Relaxed crystal structures

ErHg2Sn (P4/mmm), relaxed in r2SCAN+rVV10:
{"group": "P4/mmm", "cell": {"a": 4.428, "c": 4.706}, "sites": [["Er", "1a", 0, 0, 0], ["Hg", "2e", 0, 0.5, 0.5], ["Sn", "1c", 0.5, 0.5, 0]]}

PmCd2Sn (P4/mmm), relaxed in r2SCAN+rVV10:
{"group": "P4/mmm", "cell": {"a": 4.506, "c": 4.797}, "sites": [["Pm", "1a", 0, 0, 0], ["Cd", "2e", 0, 0.5, 0.5], ["Sn", "1c", 0.5, 0.5, 0]]}

SmCd2Pb (P4/mmm), relaxed in r2SCAN+rVV10:
{"group": "P4/mmm", "cell": {"a": 4.541, "c": 4.841}, "sites": [["Sm", "1a", 0, 0, 0], ["Cd", "2e", 0, 0.5, 0.5], ["Pb", "1c", 0.5, 0.5, 0]]}

ErHg2Pb (P4/mmm), relaxed in r2SCAN+rVV10:
{"group": "P4/mmm", "cell": {"a": 4.478, "c": 4.777}, "sites": [["Er", "1a", 0, 0, 0], ["Hg", "2e", 0, 0.5, 0.5], ["Pb", "1c", 0.5, 0.5, 0]]}

TmMg2Sn (P4/mmm), relaxed in r2SCAN+rVV10:
{"group": "P4/mmm", "cell": {"a": 4.44, "c": 4.654}, "sites": [["Tm", "1a", 0, 0, 0], ["Mg", "2e", 0, 0.5, 0.5], ["Sn", "1c", 0.5, 0.5, 0]]}
